Relaxed structures from a DFT study of interstitial Li at the coherent twin boundary on (111) in Ge (Fd-3m)

They can include metastable forms, forms that only their symmetry keeps from distorting, and reference structures, such as a clean host or a free molecule. Many lattices were held, and may come from another functional. Learned potentials proposed many of the starting structures, and made any amorphous part.

A periodic cell with the fault and a point defect at one site (240 Ge and 1 Li atoms, charge +1), relaxed in r2SCAN:
241
Lattice="12.0491 -6.9566 0 0 13.9131 0 0 0 32.8123" pbc="T T T"
Ge 10.039 -3.476 2.439
Ge 4.016 -0.037 2.402
Ge 8.035 -0.001 2.436
Ge 12.046 0.002 2.439
Ge 1.975 3.498 2.402
Ge 6.059 3.498 2.402
Ge 10.043 3.48 2.44
Ge 4.016 6.961 2.436
Ge 8.035 6.96 2.439
Ge 12.046 6.956 2.437
Ge 2.007 10.433 2.44
Ge 6.024 10.434 2.44
Ge 4.017 2.321 3.07
Ge 8.033 -4.636 3.26
Ge 12.046 -4.64 3.256
Ge 6.03 -1.159 3.257
Ge 10.042 -1.159 3.26
Ge 8.037 2.316 3.257
Ge 2.01 5.804 3.255
Ge 6.024 5.804 3.255
Ge 10.04 5.798 3.26
Ge 0 9.277 3.26
Ge 4.017 9.278 3.26
Ge 2.003 12.754 3.257
Ge 4.014 2.323 5.481
Ge 8.031 -4.633 5.715
Ge 12.039 -4.626 5.715
Ge 6.019 -1.169 5.716
Ge 10.036 -1.154 5.715
Ge 8.04 2.33 5.716
Ge 12.047 2.323 5.716
Ge 1.991 5.806 5.714
Ge 6.039 5.806 5.714
Ge 10.044 5.803 5.715
Ge 4.015 9.273 5.715
Ge 2.012 12.744 5.717
Ge 10.038 -5.794 6.545
Ge 8.034 -2.315 6.545
Ge 12.041 -2.313 6.546
Ge 2.01 1.164 6.504
Ge 6.021 1.164 6.504
Ge 10.042 1.162 6.545
Ge 8.04 4.644 6.546
Ge 12.047 4.641 6.545
Ge 4.016 4.65 6.5
Ge 2.006 8.122 6.545
Ge 6.025 8.122 6.545
Ge 4.016 11.589 6.546
Li 4.015 2.369 7.79
Ge 10.039 -5.794 9.023
Ge 8.034 -2.316 9.023
Ge 12.042 -2.313 9.023
Ge 10.042 1.162 9.023
Ge 8.039 4.644 9.023
Ge 12.047 4.641 9.023
Ge 2.006 8.122 9.023
Ge 6.025 8.122 9.023
Ge 4.016 11.589 9.023
Ge 2.011 1.164 9.068
Ge 6.021 1.164 9.068
Ge 4.016 4.65 9.073
Ge 8.032 -4.634 9.852
Ge 12.039 -4.627 9.854
Ge 6.019 -1.17 9.853
Ge 10.036 -1.154 9.853
Ge 8.041 2.33 9.854
Ge 12.047 2.323 9.852
Ge 1.99 5.806 9.855
Ge 6.04 5.806 9.856
Ge 10.044 5.803 9.853
Ge 4.014 9.273 9.853
Ge 2.011 12.743 9.854
Ge 4.015 2.323 10.095
Ge 8.034 -4.636 12.308
Ge 12.046 -4.64 12.313
Ge 6.031 -1.159 12.312
Ge 10.043 -1.159 12.308
Ge 8.038 2.316 12.313
Ge 2.01 5.804 12.314
Ge 6.025 5.805 12.314
Ge 10.041 5.798 12.308
Ge 0.001 9.277 12.308
Ge 4.017 9.278 12.308
Ge 2.005 12.754 12.313
Ge 4.018 2.321 12.504
Ge 10.039 -3.476 13.129
Ge 8.036 -0.001 13.132
Ge 12.046 0.003 13.13
Ge 10.043 3.481 13.129
Ge 4.016 6.961 13.132
Ge 8.036 6.959 13.129
Ge 12.047 6.956 13.132
Ge 2.008 10.433 13.129
Ge 6.025 10.433 13.129
Ge 4.018 -0.038 13.168
Ge 1.975 3.499 13.169
Ge 6.06 3.499 13.169
Ge 6.026 -3.479 15.588
Ge 10.042 -3.479 15.588
Ge 0.001 -0.001 15.59
Ge 4.019 -0.014 15.619
Ge 8.036 -0.001 15.59
Ge 1.999 3.484 15.619
Ge 6.039 3.485 15.62
Ge 10.044 3.478 15.588
Ge 0.001 6.956 15.589
Ge 4.018 6.957 15.59
Ge 8.035 6.957 15.588
Ge 2.01 10.433 15.587
Ge 10.042 -5.797 16.405
Ge 8.033 -2.321 16.405
Ge 12.039 -2.314 16.42
Ge 2.006 1.156 16.413
Ge 6.029 1.157 16.413
Ge 10.042 1.16 16.405
Ge 4.018 4.641 16.413
Ge 8.046 4.644 16.421
Ge 2.008 8.115 16.405
Ge 6.027 8.115 16.405
Ge 0.002 11.592 16.405
Ge 4.017 11.581 16.42
Ge 10.044 -5.799 18.863
Ge 8.035 -2.322 18.863
Ge 12.046 -2.318 18.874
Ge 2.009 1.156 18.869
Ge 6.028 1.156 18.869
Ge 10.043 1.158 18.863
Ge 4.019 4.637 18.869
Ge 8.04 4.638 18.874
Ge 2.01 8.114 18.863
Ge 6.028 8.114 18.863
Ge 0.003 11.591 18.863
Ge 4.019 11.586 18.873
Ge 6.026 -1.164 19.681
Ge 10.038 -1.16 19.683
Ge 0 2.317 19.681
Ge 4.018 2.316 19.68
Ge 8.036 2.317 19.681
Ge 2.008 5.795 19.681
Ge 6.028 5.796 19.681
Ge 10.047 5.796 19.683
Ge 0.002 9.273 19.679
Ge 4.018 9.268 19.683
Ge 8.035 9.273 19.678
Ge 2.01 12.749 19.681
Ge 6.028 -1.164 22.135
Ge 10.042 -1.162 22.136
Ge 0.002 2.316 22.135
Ge 4.019 2.316 22.134
Ge 8.037 2.316 22.134
Ge 2.011 5.794 22.135
Ge 6.028 5.795 22.134
Ge 10.046 5.795 22.136
Ge 0.003 9.272 22.133
Ge 4.019 9.27 22.136
Ge 8.036 9.272 22.132
Ge 2.011 12.749 22.134
Ge 10.042 -3.482 22.953
Ge 0.004 -0.003 22.952
Ge 4.018 -0.004 22.952
Ge 8.033 -0.003 22.954
Ge 2.01 3.475 22.953
Ge 6.027 3.475 22.952
Ge 10.044 3.475 22.953
Ge 0.001 6.953 22.952
Ge 4.019 6.951 22.954
Ge 8.036 6.953 22.953
Ge 2.01 10.43 22.953
Ge 6.027 10.43 22.952
Ge 10.042 -3.482 25.43
Ge 0.003 -0.003 25.428
Ge 4.018 -0.004 25.43
Ge 8.033 -0.003 25.429
Ge 2.01 3.475 25.43
Ge 6.027 3.475 25.429
Ge 10.044 3.475 25.43
Ge 0.001 6.953 25.429
Ge 4.018 6.951 25.429
Ge 8.035 6.954 25.43
Ge 2.01 10.43 25.43
Ge 6.026 10.43 25.429
Ge 6.027 -1.164 26.247
Ge 10.042 -1.161 26.245
Ge 0.002 2.316 26.247
Ge 4.019 2.316 26.247
Ge 8.036 2.316 26.247
Ge 2.01 5.795 26.247
Ge 6.028 5.794 26.247
Ge 10.046 5.795 26.245
Ge 0.003 9.272 26.249
Ge 4.019 9.27 26.245
Ge 8.035 9.272 26.249
Ge 2.011 12.75 26.247
Ge 6.025 -1.164 28.701
Ge 10.038 -1.16 28.698
Ge -0.001 2.317 28.701
Ge 4.017 2.316 28.701
Ge 8.035 2.317 28.7
Ge 2.008 5.795 28.701
Ge 6.027 5.795 28.701
Ge 10.045 5.796 28.698
Ge 0.001 9.273 28.703
Ge 4.017 9.268 28.698
Ge 8.034 9.272 28.703
Ge 2.009 12.749 28.701
Ge 10.042 -5.799 29.518
Ge 8.034 -2.322 29.518
Ge 12.046 -2.319 29.508
Ge 2.008 1.156 29.513
Ge 6.027 1.156 29.513
Ge 10.042 1.157 29.518
Ge 4.018 4.636 29.513
Ge 8.039 4.638 29.508
Ge 2.009 8.114 29.518
Ge 6.026 8.114 29.518
Ge 0.002 11.591 29.518
Ge 4.018 11.586 29.509
Ge 10.041 -5.797 31.976
Ge 8.032 -2.321 31.976
Ge 12.039 -2.314 31.961
Ge 2.005 1.157 31.969
Ge 6.028 1.156 31.968
Ge 10.042 1.16 31.975
Ge 4.017 4.64 31.969
Ge 8.044 4.643 31.961
Ge 2.007 8.115 31.976
Ge 6.025 8.115 31.976
Ge 0.001 11.592 31.976
Ge 4.016 11.581 31.962
Ge 6.025 -3.479 32.793
Ge 10.041 -3.479 32.793
Ge 0 -0.001 32.791
Ge 4.017 -0.013 32.764
Ge 8.035 -0.001 32.791
Ge 1.998 3.484 32.763
Ge 6.037 3.484 32.763
Ge 10.042 3.478 32.793
Ge 0 6.956 32.793
Ge 4.017 6.957 32.791
Ge 8.034 6.957 32.792
Ge 2.009 10.434 32.793

A periodic cell with the fault and a point defect at one site (240 Ge and 1 Li atoms, charge +1), relaxed in r2SCAN:
241
Lattice="12.0491 -6.9566 0 0 13.9131 0 0 0 32.8123" pbc="T T T"
Ge 6.021 -3.477 2.438
Ge 9.985 -3.445 2.42
Ge 4.032 -0.009 2.43
Ge 8.03 0.003 2.438
Ge 2.007 3.498 2.43
Ge 6.08 3.511 2.42
Ge 10.046 3.479 2.438
Ge 12.032 6.948 2.429
Ge -0.001 6.953 2.438
Ge 4.018 6.953 2.438
Ge 8.036 6.96 2.437
Ge 2.009 10.371 2.42
Ge 11.981 -4.597 3.239
Ge 4.085 2.359 3.239
Ge 2.008 12.676 3.239
Ge 6.034 -1.163 3.273
Ge 10.039 -1.143 3.273
Ge 8.049 2.315 3.272
Ge 12.039 2.309 3.273
Ge 2.009 5.808 3.273
Ge 6.029 5.813 3.272
Ge 10.033 5.793 3.273
Ge 4.029 9.266 3.273
Ge 8.019 9.271 3.273
Li 2.008 1.16 4.095
Ge 8.028 -4.636 5.727
Ge 12.03 -4.627 5.738
Ge 6.028 -1.162 5.726
Ge 10.037 -1.158 5.727
Ge 4.033 2.329 5.737
Ge 8.035 2.321 5.726
Ge 2.008 5.802 5.726
Ge 6.028 5.798 5.726
Ge 10.037 5.795 5.725
Ge 0 9.271 5.727
Ge 4.016 9.272 5.727
Ge 2.008 12.733 5.737
Ge 4.028 -2.323 6.555
Ge 8.035 -2.319 6.554
Ge 2.008 1.16 6.635
Ge 6.035 1.153 6.553
Ge 10.041 1.16 6.553
Ge 8.032 4.637 6.554
Ge 12.038 4.633 6.554
Ge 0.001 4.651 6.554
Ge 4.016 4.65 6.553
Ge 2.009 8.119 6.554
Ge 6.024 8.116 6.553
Ge 10.03 8.11 6.554
Ge 4.021 -2.321 9.033
Ge 8.034 -2.319 9.032
Ge 6.029 1.157 9.032
Ge 10.042 1.159 9.032
Ge 0.001 4.642 9.033
Ge 4.017 4.642 9.032
Ge 8.033 4.637 9.032
Ge 12.045 4.636 9.032
Ge 2.009 8.117 9.032
Ge 6.025 8.116 9.031
Ge 10.037 8.113 9.033
Ge 2.009 1.159 9.101
Ge 8.031 -4.638 9.854
Ge 12.033 -4.63 9.862
Ge 6.026 -1.16 9.856
Ge 10.039 -1.159 9.854
Ge 4.031 2.327 9.862
Ge 8.034 2.319 9.854
Ge 2.008 5.799 9.855
Ge 6.026 5.798 9.854
Ge 10.039 5.796 9.856
Ge -0.001 9.273 9.854
Ge 4.016 9.273 9.854
Ge 2.008 12.736 9.862
Ge 8.034 -4.638 12.31
Ge 12.048 -4.637 12.317
Ge 6.027 -1.16 12.311
Ge 10.042 -1.159 12.31
Ge 4.02 2.32 12.317
Ge 8.034 2.318 12.31
Ge 2.009 5.798 12.311
Ge 6.025 5.797 12.31
Ge 10.041 5.796 12.311
Ge 0.001 9.275 12.31
Ge 4.017 9.275 12.31
Ge 2.009 12.751 12.317
Ge 6.025 -3.479 13.126
Ge 10.038 -3.477 13.128
Ge 4.018 -0.001 13.127
Ge 8.034 0 13.126
Ge 2.009 3.479 13.126
Ge 6.028 3.48 13.128
Ge 10.041 3.477 13.126
Ge 0 6.956 13.126
Ge 4.017 6.956 13.126
Ge 8.033 6.956 13.126
Ge 2.008 10.431 13.128
Ge -0.001 13.912 13.127
Ge 6.025 -3.479 15.584
Ge 10.041 -3.479 15.585
Ge 0 -0.001 15.585
Ge 4.017 -0.001 15.584
Ge 8.034 -0.001 15.584
Ge 2.009 3.478 15.584
Ge 6.025 3.478 15.586
Ge 10.041 3.477 15.584
Ge 0.001 6.956 15.584
Ge 4.017 6.956 15.584
Ge 8.033 6.956 15.584
Ge 2.008 10.433 15.585
Ge 4.016 -2.32 16.4
Ge 8.032 -2.32 16.4
Ge 2.008 1.158 16.4
Ge 6.025 1.158 16.4
Ge 10.041 1.158 16.4
Ge 0 4.637 16.4
Ge 4.016 4.637 16.4
Ge 8.033 4.637 16.4
Ge 2.008 8.114 16.4
Ge 6.024 8.115 16.399
Ge 10.04 8.115 16.4
Ge -0.001 11.593 16.4
Ge 10.041 -5.798 18.857
Ge 4.017 -2.32 18.857
Ge 8.033 -2.32 18.858
Ge 2.009 1.159 18.857
Ge 6.025 1.158 18.857
Ge 10.041 1.159 18.857
Ge 0 4.637 18.857
Ge 4.017 4.637 18.857
Ge 8.033 4.637 18.858
Ge 2.009 8.115 18.858
Ge 6.025 8.115 18.857
Ge 0 11.593 18.857
Ge 6.024 -1.161 19.672
Ge 10.041 -1.161 19.672
Ge 0 2.318 19.672
Ge 4.016 2.318 19.672
Ge 8.032 2.317 19.672
Ge 2.008 5.796 19.672
Ge 6.024 5.796 19.672
Ge 10.041 5.796 19.673
Ge 0 9.274 19.672
Ge 4.016 9.274 19.672
Ge 8.032 9.274 19.672
Ge 2.008 12.752 19.672
Ge 8.035 -4.639 22.127
Ge 2.01 -1.16 22.127
Ge 6.027 -1.16 22.128
Ge 10.043 -1.16 22.127
Ge 0.002 2.318 22.127
Ge 4.019 2.318 22.127
Ge 8.035 2.318 22.127
Ge 2.01 5.796 22.127
Ge 6.027 5.796 22.127
Ge 10.043 5.796 22.128
Ge 0.002 9.275 22.127
Ge 4.019 9.275 22.127
Ge 6.026 -3.48 22.947
Ge 10.042 -3.48 22.946
Ge 0.002 -0.001 22.946
Ge 4.017 -0.001 22.946
Ge 8.034 -0.001 22.946
Ge 2.01 3.477 22.946
Ge 6.026 3.477 22.946
Ge 10.042 3.477 22.946
Ge 0.001 6.955 22.947
Ge 4.018 6.955 22.946
Ge 8.034 6.955 22.946
Ge 2.01 10.434 22.946
Ge 6.026 -3.479 25.425
Ge 10.042 -3.479 25.425
Ge 0.002 -0.001 25.424
Ge 4.018 -0.001 25.424
Ge 8.035 -0.001 25.425
Ge 2.01 3.477 25.424
Ge 6.027 3.478 25.425
Ge 10.043 3.477 25.425
Ge 0.002 6.956 25.425
Ge 4.018 6.956 25.425
Ge 8.035 6.956 25.425
Ge 2.01 10.434 25.425
Ge 8.035 -4.638 26.244
Ge 2.011 -1.16 26.243
Ge 6.027 -1.159 26.243
Ge 10.044 -1.16 26.244
Ge 0.003 2.319 26.243
Ge 4.019 2.319 26.243
Ge 8.035 2.318 26.244
Ge 2.011 5.797 26.243
Ge 6.027 5.797 26.244
Ge 10.044 5.797 26.243
Ge 0.003 9.275 26.244
Ge 4.019 9.275 26.244
Ge 8.034 -4.638 28.699
Ge 2.01 -1.161 28.698
Ge 6.025 -1.159 28.697
Ge 10.042 -1.159 28.699
Ge 0.001 2.319 28.698
Ge 4.019 2.319 28.698
Ge 8.035 2.318 28.7
Ge 2.01 5.796 28.697
Ge 6.026 5.797 28.699
Ge 10.043 5.797 28.697
Ge 0.001 9.275 28.699
Ge 4.018 9.275 28.699
Ge 10.043 -5.797 29.513
Ge 4.019 -2.319 29.514
Ge 8.034 -2.318 29.512
Ge 2.01 1.159 29.51
Ge 6.027 1.159 29.514
Ge 10.043 1.159 29.516
Ge 0.003 4.638 29.514
Ge 4.018 4.638 29.514
Ge 8.036 4.639 29.512
Ge 2.01 8.115 29.512
Ge 6.027 8.116 29.515
Ge 0.002 11.595 29.514
Ge 4.02 -2.32 31.972
Ge 8.029 -2.316 31.969
Ge 2.009 1.16 31.968
Ge 6.029 1.158 31.972
Ge 10.042 1.16 31.974
Ge 0.001 4.642 31.972
Ge 4.017 4.642 31.972
Ge 8.039 4.641 31.969
Ge 12.047 4.636 31.972
Ge 2.01 8.111 31.969
Ge 6.026 8.116 31.973
Ge 10.039 8.115 31.972
Ge 6.027 -3.479 32.793
Ge 10.04 -3.476 32.777
Ge 0.003 0.002 32.783
Ge 4.016 0.002 32.783
Ge 8.036 0.001 32.793
Ge 2.01 3.478 32.783
Ge 6.029 3.48 32.776
Ge 10.042 3.477 32.793
Ge 0.001 6.959 32.793
Ge 4.019 6.959 32.793
Ge 8.033 6.957 32.793
Ge 2.01 10.432 32.777

A periodic cell with the fault and a point defect at one site (240 Ge and 1 Li atoms, charge +1), relaxed in r2SCAN:
241
Lattice="12.0491 -6.9566 0 0 13.9131 0 0 0 32.8123" pbc="T T T"
Li 2.006 1.159 1.621
Ge 10.032 -3.474 2.443
Ge 8.048 0.004 2.443
Ge 12.038 0.01 2.443
Ge 6.033 3.482 2.442
Ge 10.038 3.463 2.443
Ge 4.028 6.966 2.443
Ge 8.018 6.961 2.443
Ge 2.008 10.424 2.443
Ge 6.028 10.419 2.444
Ge 4.084 -0.04 2.477
Ge 2.008 3.556 2.477
Ge 11.982 6.917 2.477
Ge 12.033 -4.628 3.287
Ge 6.081 -1.192 3.296
Ge 10.046 -1.16 3.278
Ge 4.033 2.327 3.286
Ge 8.031 2.316 3.277
Ge 6.021 5.796 3.277
Ge 9.987 5.765 3.296
Ge 2.009 5.861 3.296
Ge -0.001 9.279 3.278
Ge 4.018 9.279 3.278
Ge 8.036 9.272 3.278
Ge 2.009 12.734 3.287
Ge 2.008 -1.159 5.742
Ge 6.027 -1.161 5.748
Ge 10.04 -1.159 5.732
Ge 0.001 2.317 5.742
Ge 4.015 2.317 5.742
Ge 8.034 2.318 5.732
Ge 12.048 2.316 5.732
Ge 2.008 5.799 5.748
Ge 6.025 5.797 5.731
Ge 10.038 5.795 5.748
Ge 4.017 9.273 5.732
Ge 8.03 9.275 5.732
Ge 10.038 -5.795 6.556
Ge 8.038 -2.322 6.559
Ge 12.046 -2.317 6.556
Ge 2.009 1.159 6.56
Ge 6.028 1.161 6.556
Ge 10.041 1.159 6.555
Ge 4.02 4.639 6.557
Ge 8.029 4.635 6.559
Ge 2.009 8.121 6.559
Ge 6.025 8.115 6.555
Ge 0 11.589 6.556
Ge 4.017 11.59 6.557
Ge 10.041 -5.797 9.035
Ge 4.017 -2.319 9.036
Ge 8.035 -2.32 9.037
Ge 2.009 1.159 9.038
Ge 6.025 1.159 9.035
Ge 10.042 1.159 9.034
Ge 0.001 4.638 9.035
Ge 4.017 4.638 9.035
Ge 8.032 4.637 9.037
Ge 2.009 8.117 9.037
Ge 6.025 8.116 9.034
Ge 0.001 11.594 9.035
Ge 6.025 -1.16 9.854
Ge 10.041 -1.159 9.855
Ge -0.001 2.319 9.855
Ge 4.017 2.319 9.855
Ge 8.033 2.318 9.855
Ge 2.008 5.797 9.854
Ge 6.024 5.797 9.855
Ge 10.04 5.796 9.854
Ge -0.001 9.275 9.855
Ge 4.017 9.275 9.855
Ge 8.032 9.274 9.855
Ge 2.008 12.752 9.855
Ge 8.034 -4.638 12.31
Ge 2.01 -1.159 12.31
Ge 6.026 -1.159 12.309
Ge 10.042 -1.159 12.31
Ge 0.001 2.319 12.31
Ge 4.018 2.319 12.31
Ge 8.034 2.319 12.31
Ge 2.01 5.797 12.309
Ge 6.025 5.798 12.31
Ge 10.042 5.797 12.309
Ge 0.001 9.276 12.31
Ge 4.018 9.276 12.31
Ge 6.025 -3.478 13.124
Ge 10.041 -3.478 13.125
Ge 0 0 13.124
Ge 4.017 0 13.125
Ge 8.033 0 13.125
Ge 2.009 3.478 13.125
Ge 6.025 3.478 13.124
Ge 10.041 3.478 13.125
Ge 0.001 6.957 13.124
Ge 4.017 6.956 13.125
Ge 8.033 6.956 13.125
Ge 2.009 10.434 13.125
Ge 6.026 -3.478 15.582
Ge 10.042 -3.478 15.582
Ge 0.001 0 15.582
Ge 4.017 0 15.582
Ge 8.034 0 15.582
Ge 2.009 3.479 15.582
Ge 6.026 3.479 15.582
Ge 10.042 3.479 15.582
Ge 0.001 6.957 15.582
Ge 4.017 6.957 15.582
Ge 8.034 6.957 15.582
Ge 2.009 10.435 15.582
Ge 10.041 -5.797 16.398
Ge 4.017 -2.319 16.398
Ge 8.033 -2.319 16.398
Ge 2.009 1.159 16.398
Ge 6.025 1.159 16.398
Ge 10.041 1.159 16.397
Ge 0 4.638 16.398
Ge 4.017 4.638 16.398
Ge 8.033 4.638 16.398
Ge 2.009 8.116 16.398
Ge 6.025 8.116 16.397
Ge 0 11.594 16.398
Ge 10.042 -5.797 18.855
Ge 4.017 -2.318 18.855
Ge 8.034 -2.318 18.855
Ge 2.009 1.16 18.855
Ge 6.025 1.16 18.855
Ge 10.042 1.16 18.855
Ge 0.001 4.638 18.855
Ge 4.017 4.638 18.855
Ge 8.033 4.638 18.855
Ge 2.009 8.117 18.855
Ge 6.025 8.117 18.855
Ge 0.001 11.595 18.855
Ge 8.033 -4.638 19.67
Ge 2.008 -1.159 19.67
Ge 6.025 -1.159 19.67
Ge 10.041 -1.159 19.67
Ge 0 2.319 19.67
Ge 4.016 2.319 19.67
Ge 8.033 2.319 19.67
Ge 2.008 5.797 19.67
Ge 6.025 5.798 19.67
Ge 10.041 5.797 19.67
Ge 0 9.276 19.67
Ge 4.017 9.275 19.67
Ge 8.033 -4.637 22.125
Ge 2.009 -1.159 22.125
Ge 6.025 -1.159 22.126
Ge 10.041 -1.158 22.125
Ge 0 2.32 22.125
Ge 4.017 2.32 22.125
Ge 8.034 2.319 22.125
Ge 2.009 5.798 22.125
Ge 6.025 5.798 22.125
Ge 10.041 5.797 22.126
Ge 0 9.276 22.125
Ge 4.018 9.276 22.125
Ge 6.024 -3.478 22.945
Ge 10.04 -3.478 22.943
Ge 0 0 22.944
Ge 4.016 0 22.944
Ge 8.032 0 22.945
Ge 2.008 3.479 22.943
Ge 6.025 3.479 22.942
Ge 10.041 3.478 22.945
Ge 0 6.957 22.945
Ge 4.016 6.956 22.945
Ge 8.033 6.957 22.945
Ge 2.008 10.434 22.943
Ge 6.024 -3.479 25.424
Ge 10.038 -3.477 25.42
Ge 4.018 -0.001 25.422
Ge 8.033 0 25.424
Ge 2.008 3.48 25.422
Ge 6.028 3.48 25.42
Ge 10.041 3.478 25.424
Ge -0.001 6.957 25.424
Ge 4.017 6.957 25.424
Ge 8.032 6.957 25.424
Ge 12.048 6.956 25.422
Ge 2.008 10.431 25.421
Ge 8.033 -4.637 26.244
Ge 12.048 -4.636 26.235
Ge 6.026 -1.159 26.243
Ge 10.042 -1.159 26.244
Ge 4.02 2.321 26.235
Ge 8.034 2.319 26.244
Ge 2.009 5.799 26.243
Ge 6.025 5.798 26.244
Ge 10.041 5.797 26.243
Ge 0.001 9.276 26.244
Ge 4.017 9.276 26.244
Ge 2.009 12.752 26.236
Ge 8.031 -4.638 28.699
Ge 12.033 -4.629 28.69
Ge 6.026 -1.161 28.698
Ge 10.039 -1.159 28.699
Ge 4.031 2.327 28.689
Ge 8.034 2.319 28.699
Ge 2.008 5.799 28.698
Ge 6.026 5.798 28.699
Ge 10.038 5.795 28.698
Ge -0.001 9.273 28.699
Ge 4.016 9.273 28.699
Ge 2.008 12.735 28.69
Ge 2.008 1.159 29.448
Ge 4.021 -2.321 29.516
Ge 8.034 -2.32 29.517
Ge 6.029 1.157 29.516
Ge 10.041 1.159 29.518
Ge 0.001 4.642 29.516
Ge 4.016 4.642 29.516
Ge 8.032 4.637 29.517
Ge 12.045 4.636 29.516
Ge 2.008 8.117 29.517
Ge 6.025 8.116 29.518
Ge 10.037 8.113 29.516
Ge 2.009 1.159 31.893
Ge 10.031 -5.79 31.974
Ge 8.031 -2.318 31.975
Ge 12.037 -2.314 31.974
Ge 6.035 1.166 31.974
Ge 10.041 1.159 31.975
Ge 4.028 4.642 31.975
Ge 8.035 4.639 31.974
Ge 2.008 8.114 31.975
Ge 6.024 8.115 31.975
Ge 0.001 11.581 31.975
Ge 4.015 11.581 31.974
Ge 6.029 -3.48 32.798
Ge 10.037 -3.476 32.799
Ge 4.035 -0.011 32.787
Ge 8.036 -0.002 32.798
Ge 2.009 3.499 32.787
Ge 6.03 3.481 32.799
Ge 10.039 3.477 32.799
Ge 12.032 6.946 32.787
Ge 0.001 6.96 32.798
Ge 4.016 6.96 32.799
Ge 8.031 6.955 32.798
Ge 2.009 10.43 32.8
